Relaxed crystal structures

Ni5SbAs (P4/mmm), relaxed in r2SCAN:
{"group": "P4/mmm", "cell": {"a": 3.761, "c": 6.345}, "sites": [["Ni", "1a", 0, 0, 0], ["Ni", "4i", 0, 0.5, 0.283], ["Sb", "1c", 0.5, 0.5, 0], ["As", "1b", 0, 0, 0.5]]}

RhIrSb2Se2 (P21), relaxed in r2SCAN:
{"group": "P2_1", "cell": {"a": 6.228, "b": 6.227, "c": 6.227, "beta": 90.08}, "sites": [["Rh", "2a", 0.995, 0.996, 0.7461], ["Ir", "2a", 0.5027, 0.004, 0.2459], ["Sb", "2a", 0.6248, 0.6238, 0.3733], ["Sb", "2a", 0.8781, 0.3767, 0.8736], ["Se", "2a", 0.3807, 0.3799, 0.1282], ["Se", "2a", 0.1227, 0.6217, 0.6305]]}

RhIrSb2S2 (P21), relaxed in r2SCAN:
{"group": "P2_1", "cell": {"a": 6.073, "b": 6.071, "c": 6.072, "beta": 90.08}, "sites": [["Rh", "2a", 0.9871, 0.988, 0.7387], ["Ir", "2a", 0.5097, 0.0109, 0.2382], ["Sb", "2a", 0.6233, 0.621, 0.3709], ["Sb", "2a", 0.8809, 0.3784, 0.8718], ["S", "2a", 0.3856, 0.3829, 0.1313], ["S", "2a", 0.12, 0.617, 0.6352]]}

RhIr3Sb4Se4 (R3), relaxed in r2SCAN:
{"group": "R3", "cell": {"a": 8.81, "c": 10.781}, "sites": [["Rh", "3a", 0, 0, 0.996], ["Ir", "9b", 0.1686, 0.8383, 0.3354], ["Sb", "3a", 0, 0, 0.625], ["Sb", "9b", 0.7519, 0.0021, 0.1259], ["Se", "3a", 0, 0, 0.3807], ["Se", "9b", 0.9151, 0.3276, 0.2077]]}

Rh3Ir5Sb8Se6S2 (R3), relaxed in r2SCAN:
{"group": "R3", "cell": {"a": 8.734, "c": 21.562}, "sites": [["Ir", "3a", 0, 0, 0.497], ["Ir", "3a", 0, 0, 0.9981], ["Rh", "9b", 0.8317, 0.1585, 0.1677], ["Ir", "9b", 0.832, 0.1585, 0.6673], ["Sb", "3a", 0, 0, 0.309], ["Sb", "3a", 0, 0, 0.8094], ["Sb", "9b", 0.25, 1.0001, 0.0631], ["Sb", "9b", 0.2492, 0.9993, 0.5624], ["S", "3a", 0, 0, 0.1911], ["S", "3a", 0, 0, 0.6908], ["Se", "9b", 0.0864, 0.6725, 0.1027], ["Se", "9b", 0.0878, 0.6729, 0.6034]]}

Rh3Ir5Sb8Se6S2 (P1), relaxed in r2SCAN:
{"group": "P1", "cell": {"a": 12.39, "b": 6.187, "c": 6.188, "alpha": 89.97, "beta": 89.74, "gamma": 90.05}, "sites": [["Rh", "1a", 0, 0, 0], ["Ir", "1a", 0.2491, 0.0036, 0.4827], ["Ir", "1a", 0.0055, 0.4981, 0.4873], ["Ir", "1a", 0.251, 0.5035, 0.0067], ["Ir", "1a", 0.4947, -0.0015, 0.0019], ["Rh", "1a", 0.7496, 0, 0.4888], ["Rh", "1a", 0.5001, 0.5013, 0.4893], ["Ir", "1a", 0.751, 0.4998, 0], ["S", "1a", 0.1914, 0.3824, 0.3736], ["S", "1a", 0.3088, 0.8826, 0.1158], ["Se", "1a", 0.4373, 0.3782, 0.1205], ["Se", "1a", 0.0628, 0.8779, 0.3689], ["Se", "1a", 0.6894, 0.38, 0.3724], ["Se", "1a", 0.8112, 0.8772, 0.1172], ["Se", "1a", 0.9401, 0.3792, 0.1174], ["Se", "1a", 0.5597, 0.8796, 0.3715], ["Sb", "1a", 0.3086, 0.6202, 0.613], ["Sb", "1a", 0.1917, 0.12, 0.8762], ["Sb", "1a", 0.0624, 0.6229, 0.8731], ["Sb", "1a", 0.4382, 0.1231, 0.6158], ["Sb", "1a", 0.8132, 0.6215, 0.6145], ["Sb", "1a", 0.6879, 0.1198, 0.8746], ["Sb", "1a", 0.5593, 0.6209, 0.874], ["Sb", "1a", 0.9407, 0.1201, 0.6163]]}

Rh3Ir5Sb8Se6S2 (P1), relaxed in r2SCAN:
{"group": "P1", "cell": {"a": 6.191, "b": 6.268, "c": 12.448, "alpha": 89.92, "beta": 89.63, "gamma": 89.85}, "sites": [["Rh", "1a", 0.005, 0.175, 0.376], ["Rh", "1a", 0.5005, 0.8342, 0.8692], ["Ir", "1a", 0.999, 0.6785, 0.123], ["Ir", "1a", 0.5116, 0.3314, 0.6197], ["Rh", "1a", 1.0024, 0.8379, 0.6155], ["Ir", "1a", 0.5053, 0.179, 0.1218], ["Ir", "1a", 0.0059, 0.3342, 0.8687], ["Ir", "1a", 0.4954, 0.6818, 0.3716], ["Sb", "1a", 0.1229, 0.0573, 0.1819], ["Sb", "1a", 0.3831, 0.9527, 0.6773], ["Sb", "1a", 0.8855, 0.5616, 0.3181], ["Sb", "1a", 0.6242, 0.4547, 0.8116], ["Sb", "1a", 0.883, 0.9541, 0.8095], ["Sb", "1a", 0.625, 0.0606, 0.3139], ["Sb", "1a", 0.121, 0.4508, 0.6735], ["Sb", "1a", 0.382, 0.5592, 0.1794], ["Se", "1a", 0.3767, 0.3124, 0.4295], ["Se", "1a", 0.1282, 0.7, 0.928], ["Se", "1a", 0.6303, 0.8117, 0.0631], ["S", "1a", 0.8778, 0.2027, 0.5654], ["Se", "1a", 0.6308, 0.7005, 0.5615], ["Se", "1a", 0.8769, 0.3118, 0.0639], ["Se", "1a", 0.3762, 0.2012, 0.9277], ["S", "1a", 0.1293, 0.8103, 0.4259]]}
